Relaxed structures from a DFT study of interstitial O in amorphous In2O3

They can include metastable forms and reference structures, such as a clean host or a free molecule. Learned potentials proposed many of the starting structures, and made any amorphous part.

A periodic cell (In72O109, charge -2), relaxed in HSE06:
181
Lattice="13.4333 0 0 0 13.4333 0 0 0 13.4333" pbc="T T T"
In 12.989 8.184 0.036
O 1.527 7.426 0.109
O 11.992 0.364 0.154
In 9.946 6.713 0.242
In 9.773 10.116 0.215
In 2.045 10.816 0.18
In 7.599 1.129 0.264
O 6.864 3.039 0.29
O 1.188 4.106 0.361
O 5.716 7.403 0.557
O 4.032 4.636 0.74
In 12.665 4.838 0.842
In 12.651 11.809 0.92
O 3.05 12.436 0.938
O 0.446 9.77 1.131
O 11.172 8.405 1.151
In 2.757 2.916 1.342
In 8.006 4.409 1.346
O 6.021 13.414 1.268
O 1.154 1.444 1.417
O 6.036 10.105 1.449
In 7.305 8.339 1.547
O 3.387 9.611 1.5
In 10.591 1.2 1.595
O 12.13 2.878 1.616
In 7.432 11.77 1.723
O 8.481 6.54 1.803
O 10.953 5.399 1.976
In 4.937 6.154 2.019
O 8.665 9.951 2.003
O 8.661 0.27 2.085
O 0.1 6.451 2.113
In 1.853 8.287 2.059
O 11.041 11.575 2.3
O 9.248 3.008 2.374
O 0.373 12.226 2.603
In 2.135 13.267 2.618
O 3.6 1.472 2.712
O 6.445 4.914 2.681
O 3.075 6.67 2.751
In 11.619 7.151 2.845
In 4.648 10.493 3.011
In 0.001 2.157 3.161
O 1.819 3.531 3.155
In 5.328 0.429 3.298
O 11.711 0.857 3.344
O 6.52 2.133 3.414
In 1.429 5.532 3.421
O 6.487 7.694 3.462
In 10.199 10.038 3.463
O 6.323 11.902 3.545
In 10.719 3.892 3.595
O 3.584 12.161 3.81
In 8.41 1.508 3.867
O 10.019 7.975 3.927
O 1.369 8.788 4.03
In 12.272 12.402 4.014
In 8.247 6.698 4.075
O 12.671 3.781 4.313
O 1.264 0.949 4.408
In 6.108 3.92 4.497
In 3.017 2.34 4.588
O 11.957 10.444 4.616
O 12.476 7.01 4.678
O 9.641 5.255 4.816
O 4.654 9.371 4.767
O 4.118 4.125 4.892
O 9.932 2.393 4.969
O 9.005 10.712 4.969
O 4.614 0.953 5.295
In 13.027 8.897 5.298
O 7.845 0.228 5.424
O 1.477 5.6 5.408
In 7.269 11.699 5.41
O 6.863 5.683 5.51
In 2.764 8.87 5.519
In 5.948 7.837 5.568
In 10.818 6.673 5.94
In 3.652 12.396 5.947
O 8.118 7.954 6.003
O 7.098 2.926 6.065
O 12.351 13.147 6.095
In 0.162 4.16 6.203
O 1.929 2.865 6.346
In 3.232 5.21 6.447
O 3.889 7.26 6.45
In 0.648 0.855 6.542
In 10.908 1.528 6.513
O 2.535 10.681 6.555
O 5.552 12.004 6.644
In 6.401 1.034 6.683
In 8.401 4.312 6.729
In 9.337 9.613 6.714
O 0.921 8.547 6.833
O 11.262 8.552 6.756
O 12.317 5.569 7.046
O 2.501 0.215 7.11
O 12.722 2.428 7.095
O 7.825 11.018 7.361
O 9.569 5.9 7.502
O 6.093 8.333 7.717
O 9.9 3.094 7.824
In 3.215 2.064 7.854
O 1.701 5.455 7.962
O 10.405 0.27 8.082
O 3.99 4.071 8.058
In 0.39 6.975 8.088
In 7.816 7.083 8.1
O 10.472 10.942 8.107
O 5.084 1.399 8.185
In 1.556 10.119 8.328
In 12.059 12.308 8.302
In 6.052 10.698 8.371
O 7.654 0.631 8.55
In 11.06 4.745 8.54
In 4.151 7.929 8.514
O 7.324 4.942 8.59
O 9.137 8.581 8.649
O 0.172 0.33 8.731
In 8.901 12.13 8.829
In 11.239 8.907 8.908
O 12.951 10.339 8.896
O 4.28 9.932 9.068
O 2.087 8.203 9.198
In 9.368 1.638 9.397
O 1.982 2.644 9.446
In 5.518 4.347 9.409
O 12.26 7.083 9.392
O 12.857 4.175 9.514
In 13.128 2.164 9.633
O 4.526 6.254 9.629
In 2.396 4.806 9.738
O 1.97 11.466 9.798
O 5.626 12.251 9.823
In 6.071 0.873 9.947
O 7.778 10.684 10.057
O 7.687 7.009 10.335
O 10.412 5.061 10.517
O 12.187 12.467 10.522
O 11.195 1.782 10.618
O 5.101 2.606 10.617
In 3.862 11.352 10.64
O 8.511 2.976 10.736
O 9.105 13.156 10.66
In 8.28 5.053 10.754
In 8.51 8.874 10.804
In 0.941 12.918 10.795
O 10.622 9.364 10.874
In 12.518 5.629 11.02
O 1.198 6.013 11.077
In 12.391 10.52 11.194
In 2.894 2.027 11.258
In 2.002 8.116 11.338
O 3.184 13.381 11.332
In 5.65 6.99 11.412
O 0.737 1.489 11.495
O 3.217 4.14 11.53
O 6.234 4.988 11.459
O 0.068 8.876 11.608
O 6.19 8.948 11.643
In 7.019 11.82 11.603
In 10.776 13.366 11.857
O 6.46 0.43 12.025
In 10.253 3.25 11.966
O 3.034 9.86 12.047
O 3.708 7.15 12.136
O 5.107 11.427 12.442
O 12.223 3.734 12.469
In 5.201 3.564 12.618
O 0.515 11.771 12.558
O 9.089 4.912 12.941
In 2.462 5.592 12.93
O 11.958 6.418 12.889
O 11.238 11.251 12.861
O 8.81 8.384 12.952
O 9.617 1.512 13.126
O 3.849 1.964 13.19
In 4.84 9.347 13.209
O 8.292 11.647 13.244
In 4.502 13.336 13.177
In 13.298 2.048 13.313
